Relaxed structures from a DFT study of the gas-phase reaction MoCp2 + Si(NH2)4 → MoH(NHSi(NH2)3)Cp2; second reactant: a molecular model of an amino group, surface modeled: silicon nitride

They can include metastable forms and fragments. Learned potentials proposed many of the starting structures.

A free molecule (10 C, 18 H, 1 Mo, 4 N and 1 Si atoms, singlet), relaxed in ωB97X-D3(BJ):
34
pbc="F F F"
Mo -0.967 0.404 -0.251
C -1.644 -1.076 1.428
H -1.248 -2.083 1.544
C -1.218 0.085 2.102
H -0.355 0.154 2.759
C -1.991 1.189 1.666
H -1.88 2.216 2.007
C -2.965 0.711 0.726
H -3.758 1.3 0.27
C -2.745 -0.69 0.585
H -3.351 -1.37 -0.007
C 0.408 0.283 -2.162
H 1.468 0.514 -2.092
C -0.164 -0.985 -1.887
H 0.376 -1.901 -1.66
C -1.588 -0.824 -2.009
H -2.317 -1.626 -1.938
C -1.874 0.543 -2.312
H -2.852 0.983 -2.495
C -0.618 1.222 -2.404
H -0.477 2.277 -2.628
H -0.943 2.064 -0.263
N 0.94 0.801 0.508
H 1.163 1.784 0.576
Si 2.299 -0.194 0.67
N 3.372 -0.552 -0.644
H 4.008 0.142 -1.001
H 3.15 -1.256 -1.329
N 3.363 0.646 1.748
H 4.288 0.284 1.925
H 2.988 1.111 2.56
N 1.732 -1.788 1.058
H 2.43 -2.494 1.241
H 0.968 -1.873 1.71

The reactants' complex (10 C, 18 H, 1 Mo, 4 N and 1 Si atoms, triplet), relaxed in ωB97X-D3(BJ):
34
pbc="F F F"
Mo -1.872 -0.088 0.287
C -2.039 2.038 -0.643
H -2.604 2.249 -1.551
C -2.562 2.028 0.687
H -3.581 2.284 0.975
C -1.483 1.691 1.576
H -1.534 1.66 2.664
C -0.304 1.492 0.781
H 0.691 1.237 1.15
C -0.659 1.71 -0.583
H 0.014 1.607 -1.435
C -3.059 -1.867 -0.639
H -3.678 -1.771 -1.531
C -3.481 -1.623 0.703
H -4.492 -1.365 1.018
C -2.352 -1.85 1.565
H -2.359 -1.815 2.654
C -1.241 -2.23 0.737
H -0.245 -2.51 1.079
C -1.69 -2.238 -0.617
H -1.08 -2.475 -1.489
N 3.04 0.209 1.153
H 3.66 0.853 1.62
H 2.938 -0.646 1.679
Si 3.043 0.136 -0.569
N 3.005 1.796 -1.017
H 2.408 2.443 -0.526
H 3.134 2.065 -1.98
N 4.357 -0.486 -1.487
H 5.216 0.038 -1.553
H 4.527 -1.479 -1.507
N 1.767 -0.965 -0.909
H 1.631 -1.273 -1.86
H 0.882 -0.856 -0.432
